Relaxed structures: R3m NiS(11-20) on P42/mnm MgF2(100)

4 cells of NiS(11-20) on 5 of MgF2(100), with [1-10-1] along [01-1]; the film is strained by +3.5% and −1.7% in the plane and −0.7% along its normal. The learned potential PET-MAD placed the film on the substrate, for up to three pairs of terminations. DFT then relaxed up to 6 Å on each side of the interface, with the rest of the substrate held and the rest of the film rigid, and the same atoms of each slab alone.

The interface (80 F, 40 Mg, 36 Ni and 36 S atoms), relaxed in r2SCAN+rVV10:
192
Lattice="3.0267 4.5863 0 -9.08 9.1727 0 0 0 48" pbc="T T F"
F -0.001 1.638 7.347
F -6.054 6.224 7.347
F -3.028 6.224 7.347
F -0.001 6.224 7.347
F -6.054 10.811 7.347
Mg -1.514 2.237 8.329
Mg -4.541 6.823 8.329
Mg -1.514 6.823 8.329
Mg -7.567 11.409 8.329
Mg -4.541 11.409 8.329
F -3.027 3.308 9.176
F 0 3.308 9.176
F -6.054 7.894 9.176
F -3.027 7.894 9.176
F -6.054 12.48 9.176
F -4.541 5.539 9.789
F -1.514 5.539 9.789
F 1.513 5.539 9.789
F -7.567 10.126 9.789
F -4.541 10.126 9.789
Mg -0.001 0.003 10.667
Mg -3.027 4.589 10.667
Mg -0.001 4.589 10.667
Mg -6.054 9.176 10.667
Mg -3.027 9.176 10.667
F -1.514 3.659 11.555
F 1.513 3.659 11.555
F -7.567 8.246 11.555
F -4.54 8.246 11.555
F -1.514 8.246 11.555
F 0 1.375 12.076
F -3.027 5.961 12.076
F 0 5.961 12.076
F -6.053 10.547 12.076
F -3.027 10.547 12.076
Mg -1.513 2.293 12.977
Mg 1.513 2.293 12.977
Mg -4.54 6.88 12.977
Mg -1.513 6.88 12.977
Mg -4.54 11.466 12.977
F -3.027 3.198 13.881
F 0 3.198 13.881
F -6.053 7.784 13.881
F -3.027 7.784 13.881
F -6.053 12.371 13.881
F -4.54 5.491 14.365
F -1.513 5.491 14.365
F 1.513 5.491 14.365
F -7.567 10.078 14.365
F -4.54 10.078 14.365
Mg 0 0 15.27
Mg -3.027 4.586 15.27
Mg 0 4.586 15.27
Mg -6.053 9.173 15.27
Mg -3.027 9.173 15.27
F -1.513 3.682 16.175
F 1.513 3.682 16.175
F -7.567 8.268 16.175
F -4.54 8.268 16.175
F -1.513 8.268 16.175
F 0 1.388 16.658
F -3.027 5.975 16.658
F 0 5.975 16.658
F -6.053 10.561 16.658
F -3.027 10.561 16.658
Mg -1.513 2.293 17.563
Mg 1.513 2.293 17.563
Mg -4.54 6.88 17.563
Mg -1.513 6.88 17.563
Mg -4.54 11.466 17.563
F -3.027 3.198 18.468
F 0 3.198 18.468
F -6.053 7.784 18.468
F -3.027 7.784 18.468
F -6.053 12.371 18.468
F -4.54 5.491 18.951
F -1.513 5.491 18.951
F 1.513 5.491 18.951
F -7.567 10.078 18.951
F -4.54 10.078 18.951
Mg 0 0 19.856
Mg -3.027 4.586 19.856
Mg 0 4.586 19.856
Mg -6.053 9.173 19.856
Mg -3.027 9.173 19.856
F 1.512 3.658 20.749
F -7.568 8.242 20.74
F -1.517 3.661 20.758
F -1.508 8.248 20.753
F -4.537 8.251 20.752
F -0.009 1.356 21.301
F 0.005 5.943 21.308
F -3.019 5.953 21.291
F -6.053 10.525 21.297
F -3.027 10.533 21.29
Mg -1.518 2.301 22.195
Mg 1.51 2.303 22.177
Mg -4.538 6.897 22.178
Mg -1.506 6.888 22.182
Mg -4.537 11.466 22.168
F -0.01 3.271 23.025
F -3.007 7.848 23.037
F -6.07 7.862 23.012
F -6.039 12.433 23.012
F -3.03 3.262 23.072
F -4.544 5.593 23.626
F -7.571 10.178 23.65
F -1.5 5.619 23.701
F 1.516 5.631 23.728
F -4.539 10.231 23.726
Mg 0.002 4.509 24.522
Mg -3.024 4.577 24.518
Mg -6.061 9.124 24.494
Mg -3.031 9.123 24.507
Mg -6.04 13.687 24.486
F 1.535 3.72 25.316
F -4.557 8.287 25.299
F -1.526 3.874 25.484
F -7.56 8.543 25.519
F -1.51 8.657 25.546
S -1.912 6.538 27.629
S -6.423 11.133 27.625
S 0.614 4.514 28.023
S -3.891 9.119 28.048
Ni -1.669 4.493 28.429
Ni -6.18 9.088 28.441
Ni 0.561 2.265 28.492
Ni -3.991 6.86 28.493
Ni -0.196 6.245 29.114
Ni -2.125 8.168 29.128
Ni -4.723 10.844 29.122
Ni -6.667 12.76 29.117
S -3.574 4.951 29.425
S -8.105 9.531 29.416
S -1.35 2.66 29.469
S -5.884 7.256 29.48
S 1.676 3.272 31.14
S -0.652 5.584 31.144
S -2.862 7.855 31.147
S -5.189 10.176 31.15
Ni -0.702 3.348 31.475
Ni -2.966 5.625 31.474
Ni -5.24 7.938 31.48
Ni -7.507 10.214 31.47
S -0.378 1.469 32.659
S -2.647 3.759 32.685
Ni 0.873 4.787 32.67
S -4.917 6.056 32.661
Ni -1.402 7.081 32.706
S -7.188 8.348 32.685
Ni -3.665 9.374 32.673
Ni -5.943 11.669 32.705
Ni -0.667 3.299 33.942
Ni -2.937 5.592 33.942
Ni -5.207 7.885 33.942
Ni -7.477 10.178 33.942
S 1.546 3.358 34.273
S -0.724 5.651 34.273
S -2.994 7.944 34.273
S -5.264 10.237 34.273
S -1.102 2.21 35.833
S -3.372 4.503 35.833
S -5.642 6.796 35.833
S -7.912 9.089 35.833
Ni 1.959 4.486 36.173
Ni -0.311 6.779 36.173
Ni -2.581 9.072 36.173
Ni -4.851 11.365 36.173
Ni 0.51 1.319 37.393
Ni -1.76 3.612 37.393
S -0.033 4.96 37.396
Ni -4.03 5.905 37.393
S -2.303 7.253 37.396
Ni -6.3 8.198 37.393
S -4.573 9.546 37.396
S -6.843 11.839 37.396
Ni 1.827 4.516 38.653
Ni -0.443 6.809 38.653
Ni -2.713 9.102 38.653
Ni -4.983 11.396 38.653
S -0.818 2.115 39.038
S -3.088 4.408 39.038
S -5.358 6.701 39.038
S -7.628 8.994 39.038
Ni -0.885 4.282 39.741
Ni -3.155 6.575 39.741
Ni -5.425 8.868 39.741
Ni -7.695 11.162 39.741
S 1.084 3.932 40.632
S -1.186 6.225 40.632
S -3.456 8.518 40.632
S -5.726 10.811 40.632

The strained slab of R3m NiS(11-20) alone (36 Ni and 36 S atoms), relaxed in r2SCAN+rVV10:
72
Lattice="3.0267 4.5863 0 -9.08 9.1727 0 0 0 26.88" pbc="T T F"
S 0.379 4.247 6.942
S -4.161 8.833 6.942
S -1.678 6.753 7.268
S -6.218 11.339 7.268
Ni 0.614 2.196 7.756
Ni -1.708 4.537 7.799
Ni -3.926 6.782 7.756
Ni -6.248 9.123 7.799
Ni 2.103 3.917 8.405
Ni 0.124 5.872 8.423
Ni -2.437 8.504 8.405
Ni -4.416 10.458 8.423
S -1.308 2.631 8.73
S -5.848 7.218 8.73
S -3.615 4.935 8.769
S -8.155 9.521 8.769
S 1.624 3.277 10.436
S -0.602 5.552 10.44
S -2.916 7.863 10.436
S -5.142 10.138 10.44
Ni -0.699 3.32 10.77
Ni -2.972 5.626 10.773
Ni -5.239 7.906 10.77
Ni -7.512 10.212 10.773
S -0.377 1.45 11.978
S -2.648 3.746 11.956
Ni 0.868 4.772 11.996
S -4.917 6.037 11.978
Ni -1.397 7.064 11.968
S -7.189 8.332 11.956
Ni -3.672 9.358 11.996
Ni -5.937 11.651 11.968
Ni -0.667 3.282 13.237
Ni -2.938 5.575 13.237
Ni -5.207 7.868 13.237
Ni -7.478 10.161 13.237
S 1.545 3.341 13.568
S -0.725 5.634 13.568
S -2.995 7.927 13.568
S -5.265 10.22 13.568
S -1.102 2.193 15.128
S -3.372 4.486 15.128
S -5.642 6.779 15.128
S -7.912 9.072 15.128
Ni 1.958 4.469 15.468
Ni -0.312 6.762 15.468
Ni -2.582 9.055 15.468
Ni -4.852 11.348 15.468
Ni 0.51 1.302 16.688
Ni -1.76 3.595 16.688
S -0.033 4.943 16.691
Ni -4.03 5.888 16.688
S -2.303 7.236 16.691
Ni -6.3 8.181 16.688
S -4.573 9.529 16.691
S -6.843 11.822 16.691
Ni 1.827 4.499 17.948
Ni -0.443 6.792 17.948
Ni -2.713 9.085 17.948
Ni -4.983 11.379 17.948
S -0.819 2.098 18.334
S -3.089 4.391 18.334
S -5.359 6.684 18.334
S -7.629 8.977 18.334
Ni -0.885 4.265 19.036
Ni -3.155 6.558 19.036
Ni -5.425 8.851 19.036
Ni -7.695 11.145 19.036
S 1.084 3.915 19.927
S -1.186 6.208 19.927
S -3.456 8.501 19.927
S -5.726 10.794 19.927

The interface (80 F, 40 Mg, 36 Ni and 36 S atoms), relaxed in r2SCAN+rVV10:
192
Lattice="3.0267 4.5863 0 -9.08 9.1727 0 0 0 48" pbc="T T F"
F -0.001 1.638 7.213
F -6.054 6.224 7.213
F -3.028 6.224 7.213
F -0.001 6.224 7.213
F -6.054 10.811 7.213
Mg -1.514 2.237 8.195
Mg -4.541 6.823 8.195
Mg -1.514 6.823 8.195
Mg -7.567 11.409 8.195
Mg -4.541 11.409 8.195
F -3.027 3.308 9.042
F 0 3.308 9.042
F -6.054 7.894 9.042
F -3.027 7.894 9.042
F -6.054 12.48 9.042
F -4.541 5.539 9.655
F -1.514 5.539 9.655
F 1.513 5.539 9.655
F -7.567 10.126 9.655
F -4.541 10.126 9.655
Mg -0.001 0.003 10.533
Mg -3.027 4.589 10.533
Mg -0.001 4.589 10.533
Mg -6.054 9.176 10.533
Mg -3.027 9.176 10.533
F -1.514 3.659 11.421
F 1.513 3.659 11.421
F -7.567 8.246 11.421
F -4.54 8.246 11.421
F -1.514 8.246 11.421
F 0 1.375 11.942
F -3.027 5.961 11.942
F 0 5.961 11.942
F -6.053 10.547 11.942
F -3.027 10.547 11.942
Mg -1.513 2.293 12.843
Mg 1.513 2.293 12.843
Mg -4.54 6.88 12.843
Mg -1.513 6.88 12.843
Mg -4.54 11.466 12.843
F -3.027 3.198 13.748
F 0 3.198 13.748
F -6.053 7.784 13.748
F -3.027 7.784 13.748
F -6.053 12.371 13.748
F -4.54 5.491 14.231
F -1.513 5.491 14.231
F 1.513 5.491 14.231
F -7.567 10.078 14.231
F -4.54 10.078 14.231
Mg 0 0 15.136
Mg -3.027 4.586 15.136
Mg 0 4.586 15.136
Mg -6.053 9.173 15.136
Mg -3.027 9.173 15.136
F -1.513 3.682 16.041
F 1.513 3.682 16.041
F -7.567 8.268 16.041
F -4.54 8.268 16.041
F -1.513 8.268 16.041
F 0 1.388 16.524
F -3.027 5.975 16.524
F 0 5.975 16.524
F -6.053 10.561 16.524
F -3.027 10.561 16.524
Mg -1.513 2.293 17.429
Mg 1.513 2.293 17.429
Mg -4.54 6.88 17.429
Mg -1.513 6.88 17.429
Mg -4.54 11.466 17.429
F -3.027 3.198 18.334
F 0 3.198 18.334
F -6.053 7.784 18.334
F -3.027 7.784 18.334
F -6.053 12.371 18.334
F -4.54 5.491 18.817
F -1.513 5.491 18.817
F 1.513 5.491 18.817
F -7.567 10.078 18.817
F -4.54 10.078 18.817
Mg 0 0 19.722
Mg -3.027 4.586 19.722
Mg 0 4.586 19.722
Mg -6.053 9.173 19.722
Mg -3.027 9.173 19.722
F -1.513 3.656 20.607
F 1.514 3.661 20.619
F -7.563 8.246 20.617
F -4.544 8.246 20.618
F -1.514 8.246 20.612
F 0.002 1.358 21.158
F -3.035 5.944 21.159
F 0.002 5.943 21.155
F -6.051 10.536 21.156
F -3.024 10.528 21.167
Mg -1.51 2.293 22.034
Mg 1.515 2.303 22.05
Mg -1.515 6.889 22.038
Mg -4.538 11.472 22.045
Mg -4.545 6.883 22.05
F -3.012 3.259 22.878
F -0.012 3.265 22.889
F -6.054 7.839 22.925
F -3.039 7.853 22.88
F -6.043 12.433 22.899
F -1.519 5.592 23.501
F -7.566 10.188 23.527
F -4.536 10.193 23.543
F -4.539 5.632 23.588
F 1.514 5.636 23.576
Mg -3.018 4.517 24.353
Mg -0.01 4.542 24.358
Mg -6.05 9.131 24.383
Mg -3.025 9.097 24.369
Mg -6.056 13.7 24.374
F 1.492 3.759 25.209
F -1.5 8.291 25.164
F -1.511 3.993 25.386
F -7.565 8.539 25.356
F -4.537 8.505 25.365
S 0.097 6.585 27.845
S 2.395 4.324 27.911
S -2.16 8.902 27.917
S -4.43 11.167 27.861
Ni -1.965 6.821 28.541
Ni -6.496 11.416 28.536
Ni 0.322 4.545 28.58
Ni -4.232 9.121 28.583
S 0.551 2.474 29.213
S -1.738 4.756 29.186
S -3.998 7.052 29.215
S -6.286 9.348 29.191
Ni -2.582 2.871 29.836
Ni -7.124 7.46 29.847
Ni -0.293 0.593 29.878
Ni -4.843 5.176 29.882
S 0.857 5.702 31.093
S -1.407 7.992 31.112
S -3.686 10.29 31.097
S -5.945 12.583 31.114
Ni 1.382 2.139 31.188
Ni -0.904 4.436 31.166
Ni -3.161 6.724 31.188
Ni -5.445 9.025 31.17
Ni -0.194 0.654 32.343
Ni -2.467 2.941 32.326
Ni -4.733 5.237 32.343
Ni -7.006 7.529 32.331
S -0.266 2.998 32.666
S -2.534 5.284 32.675
S -4.805 7.585 32.666
S -7.074 9.873 32.677
S 2.392 4.147 34.227
S 0.122 6.44 34.227
S -2.148 8.733 34.227
S -4.418 11.027 34.227
Ni 0.179 4.088 34.56
Ni -2.091 6.381 34.56
Ni -4.361 8.674 34.56
Ni -6.631 10.968 34.56
S 0.498 2.225 35.799
S -1.772 4.518 35.799
Ni 1.676 5.603 35.799
S -4.042 6.811 35.799
Ni -0.594 7.896 35.799
S -6.312 9.104 35.799
Ni -2.864 10.189 35.799
Ni -5.134 12.482 35.799
Ni 0.158 4.112 37.022
Ni -2.112 6.406 37.022
Ni -4.382 8.699 37.022
Ni -6.652 10.992 37.022
S 2.476 4.096 37.34
S 0.206 6.389 37.34
S -2.064 8.682 37.34
S -4.334 10.975 37.34
S -0.467 3.448 39.037
S -2.737 5.741 39.037
S -5.007 8.034 39.037
S -7.277 10.327 39.037
Ni -2.165 2.252 39.355
Ni -4.435 4.546 39.355
Ni -6.705 6.839 39.355
Ni -8.975 9.132 39.355
Ni 1.431 3.032 39.98
Ni -0.839 5.325 39.98
Ni -3.109 7.618 39.98
Ni -5.379 9.911 39.98
S 1.329 5.149 40.709
S -0.941 7.443 40.709
S -3.211 9.736 40.709
S -5.481 12.029 40.709

The strained slab of R3m NiS(11-20) alone (36 Ni and 36 S atoms), relaxed in r2SCAN+rVV10:
72
Lattice="3.0267 4.5863 0 -9.08 9.1727 0 0 0 25.92" pbc="T T F"
S 2.357 4.319 6.548
S 0.087 6.612 6.548
S -2.183 8.906 6.548
S -4.453 11.199 6.548
Ni 0.296 4.559 7.245
Ni -1.974 6.852 7.244
Ni -4.244 9.145 7.245
Ni -6.514 11.438 7.243
S 0.516 2.489 7.874
S -1.755 4.782 7.873
S -4.024 7.075 7.873
S -6.295 9.368 7.873
Ni -0.342 0.609 8.526
Ni -2.614 2.902 8.526
Ni -4.882 5.195 8.526
Ni -7.153 7.489 8.525
S 0.833 5.731 9.776
S -1.437 8.024 9.777
S -3.707 10.317 9.775
S -5.976 12.61 9.777
Ni 1.35 2.167 9.851
Ni -0.92 4.461 9.851
Ni -3.19 6.753 9.851
Ni -5.46 9.047 9.851
Ni -0.22 0.679 11.005
Ni -2.49 2.972 11.005
Ni -4.76 5.265 11.005
Ni -7.03 7.558 11.004
S -0.29 3.024 11.342
S -2.56 5.317 11.343
S -4.83 7.611 11.342
S -7.1 9.904 11.343
S 2.367 4.181 12.897
S 0.097 6.474 12.897
S -2.173 8.768 12.897
S -4.443 11.061 12.897
Ni 0.154 4.122 13.231
Ni -2.116 6.415 13.231
Ni -4.386 8.709 13.231
Ni -6.656 11.002 13.231
S 0.473 2.259 14.469
S -1.797 4.552 14.469
Ni 1.651 5.637 14.469
S -4.067 6.845 14.469
Ni -0.619 7.93 14.469
S -6.337 9.139 14.469
Ni -2.889 10.223 14.469
Ni -5.159 12.516 14.469
Ni 0.133 4.146 15.692
Ni -2.137 6.44 15.692
Ni -4.407 8.733 15.692
Ni -6.677 11.026 15.692
S 2.451 4.13 16.01
S 0.181 6.423 16.01
S -2.089 8.716 16.01
S -4.359 11.009 16.01
S -0.492 3.482 17.707
S -2.762 5.775 17.707
S -5.032 8.068 17.707
S -7.303 10.361 17.707
Ni -2.191 2.287 18.025
Ni -4.46 4.58 18.025
Ni -6.731 6.873 18.025
Ni -9.001 9.166 18.025
Ni 1.406 3.066 18.651
Ni -0.864 5.359 18.651
Ni -3.134 7.652 18.651
Ni -5.404 9.945 18.651
S 1.304 5.184 19.379
S -0.966 7.477 19.379
S -3.236 9.77 19.379
S -5.506 12.063 19.379

The interface (80 F, 40 Mg, 36 Ni and 36 S atoms), relaxed in r2SCAN+rVV10:
192
Lattice="3.0267 4.5863 0 -9.08 9.1727 0 0 0 48" pbc="T T F"
F -0.001 1.638 7.202
F -6.054 6.224 7.202
F -3.028 6.224 7.202
F -0.001 6.224 7.202
F -6.054 10.811 7.202
Mg -1.514 2.237 8.184
Mg -4.541 6.823 8.184
Mg -1.514 6.823 8.184
Mg -7.567 11.409 8.184
Mg -4.541 11.409 8.184
F -3.027 3.308 9.03
F 0 3.308 9.03
F -6.054 7.894 9.03
F -3.027 7.894 9.03
F -6.054 12.48 9.03
F -4.541 5.539 9.643
F -1.514 5.539 9.643
F 1.513 5.539 9.643
F -7.567 10.126 9.643
F -4.541 10.126 9.643
Mg -0.001 0.003 10.521
Mg -3.027 4.589 10.521
Mg -0.001 4.589 10.521
Mg -6.054 9.176 10.521
Mg -3.027 9.176 10.521
F -1.514 3.659 11.41
F 1.513 3.659 11.41
F -7.567 8.246 11.41
F -4.54 8.246 11.41
F -1.514 8.246 11.41
F 0 1.375 11.931
F -3.027 5.961 11.931
F 0 5.961 11.931
F -6.053 10.547 11.931
F -3.027 10.547 11.931
Mg -1.513 2.293 12.831
Mg 1.513 2.293 12.831
Mg -4.54 6.88 12.831
Mg -1.513 6.88 12.831
Mg -4.54 11.466 12.831
F -3.027 3.198 13.736
F 0 3.198 13.736
F -6.053 7.784 13.736
F -3.027 7.784 13.736
F -6.053 12.371 13.736
F -4.54 5.491 14.22
F -1.513 5.491 14.22
F 1.513 5.491 14.22
F -7.567 10.078 14.22
F -4.54 10.078 14.22
Mg 0 0 15.124
Mg -3.027 4.586 15.124
Mg 0 4.586 15.124
Mg -6.053 9.173 15.124
Mg -3.027 9.173 15.124
F -1.513 3.682 16.029
F 1.513 3.682 16.029
F -7.567 8.268 16.029
F -4.54 8.268 16.029
F -1.513 8.268 16.029
F 0 1.388 16.513
F -3.027 5.975 16.513
F 0 5.975 16.513
F -6.053 10.561 16.513
F -3.027 10.561 16.513
Mg -1.513 2.293 17.418
Mg 1.513 2.293 17.418
Mg -4.54 6.88 17.418
Mg -1.513 6.88 17.418
Mg -4.54 11.466 17.418
F -3.027 3.198 18.322
F 0 3.198 18.322
F -6.053 7.784 18.322
F -3.027 7.784 18.322
F -6.053 12.371 18.322
F -4.54 5.491 18.806
F -1.513 5.491 18.806
F 1.513 5.491 18.806
F -7.567 10.078 18.806
F -4.54 10.078 18.806
Mg 0 0 19.711
Mg -3.027 4.586 19.711
Mg 0 4.586 19.711
Mg -6.053 9.173 19.711
Mg -3.027 9.173 19.711
F -1.516 3.664 20.607
F 1.513 3.658 20.596
F -7.566 8.247 20.6
F -4.539 8.248 20.608
F -1.512 8.243 20.603
F -0.004 1.359 21.148
F -6.05 10.53 21.149
F -3.027 5.945 21.152
F -0.003 5.944 21.153
F -3.025 10.532 21.155
Mg -1.519 2.309 22.034
Mg 1.515 2.301 22.019
Mg -4.54 6.896 22.041
Mg -1.514 6.88 22.033
Mg -4.538 11.478 22.032
F -3.044 3.264 22.9
F 0.006 3.267 22.869
F -3.01 7.848 22.888
F -6.061 7.864 22.887
F -6.054 12.444 22.869
F -4.531 5.595 23.514
F 1.504 5.615 23.515
F -7.562 10.213 23.531
F -1.517 5.625 23.572
F -4.541 10.229 23.554
Mg -3.023 9.133 24.339
Mg -6.047 13.724 24.321
Mg -3.026 4.527 24.386
Mg -0.006 4.517 24.35
Mg -6.068 9.131 24.38
F -1.51 3.753 25.233
F -4.537 8.383 25.197
F 1.536 3.897 25.274
F -7.596 8.471 25.313
F -1.527 8.585 25.408
S -1.469 5.778 27.749
S -5.974 10.364 27.707
S 0.626 3.419 27.919
S -3.866 8.016 27.911
Ni 0.641 5.58 28.393
Ni -1.681 7.865 28.43
Ni -3.885 10.171 28.396
Ni -6.248 12.433 28.431
S -7.267 7.544 29.241
S -0.473 0.635 29.335
S -2.716 2.952 29.257
S -4.995 5.236 29.338
Ni -5.718 9.02 29.545
Ni -1.167 4.426 29.569
Ni 0.979 2.174 29.697
Ni -3.531 6.766 29.686
Ni 2.388 3.66 30.929
Ni 0.106 6.007 30.883
Ni -2.146 8.261 30.926
Ni -4.447 10.601 30.875
S -2.082 5.933 31.123
S -4.342 8.297 31.149
S -6.634 10.516 31.114
S 0.202 3.708 31.166
S -0.198 0.26 32.724
S -2.469 2.564 32.705
S -4.738 4.85 32.724
S -7.01 7.149 32.702
Ni -0.253 2.612 33.049
Ni -2.523 4.905 33.049
Ni -4.793 7.198 33.049
Ni -7.063 9.491 33.049
S -0.572 4.475 34.287
Ni 1.277 5.684 34.287
S -2.842 6.768 34.287
Ni -0.993 7.977 34.287
S -5.112 9.061 34.287
Ni -3.263 10.27 34.287
S -7.382 11.354 34.287
Ni -5.533 12.563 34.287
Ni -0.252 2.611 35.527
Ni -2.522 4.904 35.527
Ni -4.792 7.197 35.527
Ni -7.062 9.49 35.527
S -0.195 0.259 35.858
S -2.465 2.552 35.858
S -4.735 4.845 35.858
S -7.005 7.138 35.858
S 0.213 3.612 37.451
S -2.057 5.905 37.451
S -4.327 8.198 37.451
S -6.597 10.491 37.451
Ni 2.362 3.718 37.636
Ni 0.092 6.011 37.636
Ni -2.178 8.304 37.636
Ni -4.448 10.598 37.636
Ni 1.103 2.142 38.954
Ni -1.167 4.435 38.954
Ni -3.438 6.728 38.954
Ni -5.707 9.021 38.954
S -0.298 0.562 39.29
S -2.568 2.855 39.29
S -4.838 5.148 39.29
S -7.108 7.442 39.29
Ni 0.775 5.468 40.11
Ni -1.495 7.761 40.11
Ni -3.765 10.055 40.11
Ni -6.035 12.348 40.11
S 0.957 3.392 40.792
S -1.313 5.685 40.792
S -3.583 7.978 40.792
S -5.853 10.271 40.792

The strained slab of R3m NiS(11-20) alone (36 Ni and 36 S atoms), relaxed in r2SCAN+rVV10:
72
Lattice="3.0267 4.5863 0 -9.08 9.1727 0 0 0 26.88" pbc="T T F"
S 1.423 3.294 6.933
S -0.847 5.587 6.933
S -3.117 7.88 6.934
S -5.387 10.174 6.934
Ni 1.263 5.379 7.566
Ni -1.008 7.672 7.566
Ni -3.277 9.965 7.566
Ni -5.548 12.258 7.566
S 0.245 0.529 8.274
S -2.025 2.822 8.273
S -4.295 5.116 8.274
S -6.565 7.409 8.274
Ni -0.695 4.447 8.842
Ni -2.965 6.74 8.843
Ni -5.235 9.033 8.843
Ni -7.505 11.326 8.843
Ni 2.118 4.361 9.908
Ni -0.15 6.652 9.908
Ni -2.421 8.946 9.908
Ni -4.69 11.239 9.908
S 0.403 3.283 10.293
S -1.867 5.576 10.293
S -4.137 7.869 10.293
S -6.407 10.163 10.293
S -0.311 0.379 11.842
S -2.581 2.672 11.842
S -4.851 4.965 11.842
S -7.121 7.258 11.842
Ni -0.301 2.627 12.197
Ni -2.571 4.92 12.197
Ni -4.841 7.213 12.197
Ni -7.111 9.506 12.197
S -0.62 4.49 13.435
Ni 1.229 5.699 13.435
S -2.89 6.783 13.435
Ni -1.041 7.992 13.435
S -5.16 9.076 13.435
Ni -3.311 10.285 13.435
S -7.43 11.369 13.435
Ni -5.581 12.578 13.435
Ni -0.301 2.625 14.675
Ni -2.571 4.919 14.675
Ni -4.841 7.212 14.675
Ni -7.111 9.505 14.675
S -0.243 0.273 15.006
S -2.513 2.567 15.006
S -4.783 4.86 15.006
S -7.053 7.153 15.006
S 0.164 3.627 16.599
S -2.106 5.92 16.599
S -4.376 8.213 16.599
S -6.646 10.506 16.599
Ni 2.313 3.733 16.784
Ni 0.043 6.026 16.784
Ni -2.227 8.319 16.784
Ni -4.497 10.612 16.784
Ni 1.054 2.157 18.102
Ni -1.216 4.45 18.102
Ni -3.486 6.743 18.102
Ni -5.756 9.036 18.102
S -0.346 0.577 18.438
S -2.616 2.87 18.438
S -4.886 5.163 18.438
S -7.156 7.456 18.438
Ni 0.727 5.483 19.258
Ni -1.543 7.776 19.258
Ni -3.813 10.07 19.258
Ni -6.083 12.363 19.258
S 0.909 3.407 19.94
S -1.361 5.7 19.94
S -3.631 7.993 19.94
S -5.901 10.286 19.94
